Computed properties of Ca2MgAl2Se6 (P1)

This crystal was derived from Mg3Al2Se6 (R3; itself a constructed crystal) by replacing 66.7% of the Mg by Ca in an ordered pattern.

Method
Structure relaxed by HSE06 in our DFT code. Relaxed separately: r2SCAN (our DFT code) and the machine-learned potential PET-OMat-S.

Computing times, on virtual CPUs of a shared AMD EPYC server
Method | k-points | One run
HSE06 (our DFT code) | 3×3×3 | 76 s on 2 CPUs
r2SCAN (our DFT code) | 4×4×4 | 2.3 min on 1 CPU
rSCAN (VASP) | 4×4×4 | not given
PET-OMat-S | n/a | under 1 s on 1 CPU
One run is the wall time to compute the 11-atom cell from scratch, at fixed geometry with those k-points, plus any analysis of its bands, orbitals and charges, which differs between methods. Semilocal runs correct the energies, forces and stresses of HSE06 (our DFT code) for a coarse k-mesh, and a single run's time leaves them out.

An atom moved by 0.9 Å as the cell relaxed, so its bonds may not be those that it was built with.

Structure
data_Ca2MgAl2Se6
_symmetry_space_group_name_H-M 'P1'
_symmetry_Int_Tables_number 1
_cell_length_a 7.439
_cell_length_b 7.547
_cell_length_c 7.712
_cell_angle_alpha 93.66
_cell_angle_beta 113
_cell_angle_gamma 119.1
loop_
_atom_site_label
_atom_site_fract_x
_atom_site_fract_y
_atom_site_fract_z
Ca1 0.2381 0.2797 0.9056
Ca2 0.6701 0.0265 0.0846
Mg1 0.9505 0.6865 0.9943
Al1 0.3957 0.1775 0.5113
Al2 0.0432 0.5325 0.5251
Se1 0.6075 0.2938 0.8597
Se2 0.2101 0.6459 0.8741
Se3 0.8391 0.9231 0.8617
Se4 0.6104 0.3383 0.3367
Se5 0.0823 0.2324 0.4626
Se6 0.2155 0.795 0.3781

Properties
Band gap (eV): HSE06 gives 2.73, r2SCAN gives 2.35
Formation energy (eV/atom): HSE06 gives −1.384, r2SCAN gives −1.431, PET-OMat-S gives −1.230
Volume per atom (Å³): HSE06 gives 30.04, r2SCAN gives 29.85, PET-OMat-S gives 30.62
Bulk modulus (GPa): PET-OMat-S gives 26
Harmonic-mean electron mass (m_e): r2SCAN gives 0.360

In HSE06 the gap is direct.

Stability
At 0 K, HSE06 finds no imaginary vibration at the zone centre.